Relaxed surfaces of KMo2O4F5 (P21/m)

Miller indices refer to the conventional cell with roughly a = 6.3 Å, b = 14.2 Å, c = 3.9 Å, beta = 90.3°. A slab's termination, or an adsorbate's site, needn't be the most stable one. Unless it was free, the lattice is the bulk crystal's, which may come from another functional.

A (010) slab (10 F, 2 K, 4 Mo and 8 O atoms), relaxed in r2SCAN+rVV10:
24
Lattice="3.8545 0 0 -0.0336 6.2912 0 0 0 30.0494" pbc="T T F"
O 0.904 4.662 7.87
Mo 0.774 4.922 9.507
F 1.093 0.5 9.577
O 2.895 4.976 9.783
F 1.061 3.176 10.16
K 2.862 1.331 11.724
F 0.965 5.392 11.652
F 1 3.005 12.828
O 2.858 4.754 13.416
Mo 0.729 4.684 13.665
F 1.037 0.249 13.852
O 2.931 2.047 14.776
O 0.889 4.244 15.273
F 2.784 6.042 16.197
Mo 3.091 1.607 16.384
O 0.963 1.538 16.634
F 2.82 3.286 17.221
K 0.959 4.96 18.326
F 2.856 0.899 18.397
F 2.759 3.115 19.889
O 0.926 1.316 20.267
Mo 3.047 1.369 20.542
F 2.728 5.791 20.473
O 2.917 1.63 22.18

A (110) slab (40 F, 8 K, 16 Mo and 32 O atoms), relaxed in r2SCAN+rVV10 with the first 36 atoms held:
96
Lattice="7.709 0 0 -0.0336 15.5663 0 0 0 27.5165" pbc="T T F"
F 1.024 1.337 11.661
F 4.879 1.337 11.661
Mo 0.699 12.298 11.675
Mo 4.553 12.298 11.675
Mo 3.055 4.555 11.766
Mo 6.91 4.555 11.766
F 2.771 8.363 11.948
F 6.625 8.363 11.948
O 0.85 10.685 12.004
O 4.704 10.685 12.004
O 2.904 3.225 12.737
O 6.758 3.225 12.737
F 2.771 5.924 13.025
F 6.625 5.924 13.025
F 0.991 12.985 13.392
F 4.845 12.985 13.392
K 2.787 15.39 13.535
K 6.641 15.39 13.535
K 0.934 7.804 13.982
K 4.788 7.804 13.982
F 2.729 10.209 14.124
F 6.584 10.209 14.124
F 0.983 1.704 14.491
F 4.838 1.704 14.491
O 0.85 4.403 14.78
O 4.704 4.403 14.78
O 2.87 12.51 15.513
O 6.725 12.51 15.513
F 0.95 14.831 15.569
F 4.804 14.831 15.569
Mo 0.699 3.073 15.751
Mo 4.553 3.073 15.751
Mo 3.021 10.897 15.842
Mo 6.876 10.897 15.842
F 2.729 6.291 15.856
F 6.584 6.291 15.856
F 2.685 7.655 8.348
F 6.703 7.665 8.328
K 2.893 12.905 8.398
F 1.058 14.815 8.652
F 4.764 14.78 8.657
K 0.941 5.284 8.761
O 0.853 1.916 8.991
O 4.755 1.899 8.977
O 2.933 9.972 9.686
O 6.686 9.977 9.731
F 0.93 12.244 9.803
F 4.886 12.261 9.824
Mo 0.733 0.56 9.968
Mo 4.594 0.566 9.968
O 6.717 0.319 10.108
O 2.86 0.38 10.126
F 2.722 3.723 10.106
F 6.69 3.725 10.093
O 4.769 8.065 10.117
Mo 3.05 8.336 10.069
Mo 6.895 8.353 10.07
O 0.921 8.162 10.15
F 2.765 6.247 10.431
F 6.749 6.24 10.42
F 0.938 14.434 11.304
F 4.746 14.434 11.322
O 0.932 4.769 11.629
O 4.784 4.761 11.605
O 2.82 12.558 11.577
O 6.68 12.565 11.665
O 2.824 2.867 15.912
O 6.676 2.858 15.887
O 0.895 10.629 15.852
O 4.754 10.636 15.939
F 2.829 8.76 16.194
F 6.637 8.76 16.213
F 0.859 1.388 17.096
F 4.843 1.381 17.085
F 0.918 3.903 17.423
F 4.886 3.905 17.41
O 4.748 7.247 17.391
O 0.891 7.309 17.408
Mo 0.68 14.841 17.447
Mo 4.524 14.858 17.448
O 6.654 15.032 17.366
O 2.806 15.13 17.399
Mo 3.014 7.062 17.548
Mo 6.875 7.068 17.548
F 2.688 10.933 17.692
F 6.645 10.95 17.714
O 0.889 13.217 17.786
O 4.642 13.222 17.831
O 2.854 5.729 18.539
O 6.755 5.712 18.525
K 6.667 2.344 18.756
F 2.811 8.414 18.859
F 6.516 8.379 18.865
K 4.682 10.289 19.118
F 0.871 15.529 19.189
F 4.889 15.539 19.169

A (010) slab (20 F, 4 K, 8 Mo and 16 O atoms), relaxed in r2SCAN+rVV10 with the first 26 atoms held:
48
Lattice="3.8545 0 0 -0.0336 6.2912 0 0 0 44.2877" pbc="T T F"
O 2.937 1.974 14.899
O 0.884 4.318 15.15
F 2.763 6.065 16.442
Mo 3.089 1.623 16.508
O 0.945 1.567 16.755
F 2.804 3.328 17.251
F 2.862 1.049 18.584
K 0.967 4.963 18.584
F 2.804 3.328 19.917
O 0.945 1.567 20.413
Mo 3.089 1.623 20.661
F 2.763 6.065 20.726
O 0.884 4.318 22.018
O 2.937 1.974 22.269
F 1.058 0.226 23.561
Mo 0.732 4.669 23.627
O 2.876 4.724 23.875
F 1.017 2.963 24.37
K 2.854 1.328 25.703
F 0.959 5.242 25.703
F 1.017 2.963 27.036
O 2.876 4.724 27.532
F 1.058 0.226 27.845
Mo 0.732 4.669 27.78
O 2.937 1.974 29.137
O 0.884 4.318 29.389
O 0.901 4.557 7.753
F 1.093 0.439 9.4
Mo 0.771 4.863 9.383
O 2.892 4.915 9.659
F 1.054 3.127 10.078
F 0.963 5.385 11.513
K 2.848 1.335 11.603
F 0.994 3.014 12.751
O 2.851 4.782 13.289
Mo 0.725 4.72 13.538
F 1.036 0.29 13.695
F 2.784 6.002 30.593
Mo 3.096 1.571 30.75
O 0.97 1.51 30.999
F 2.827 3.277 31.536
K 0.973 4.956 32.685
F 2.858 0.907 32.775
F 2.767 3.165 34.21
O 0.929 1.376 34.629
Mo 3.05 1.428 34.905
F 2.728 5.853 34.887
O 2.92 1.734 36.535
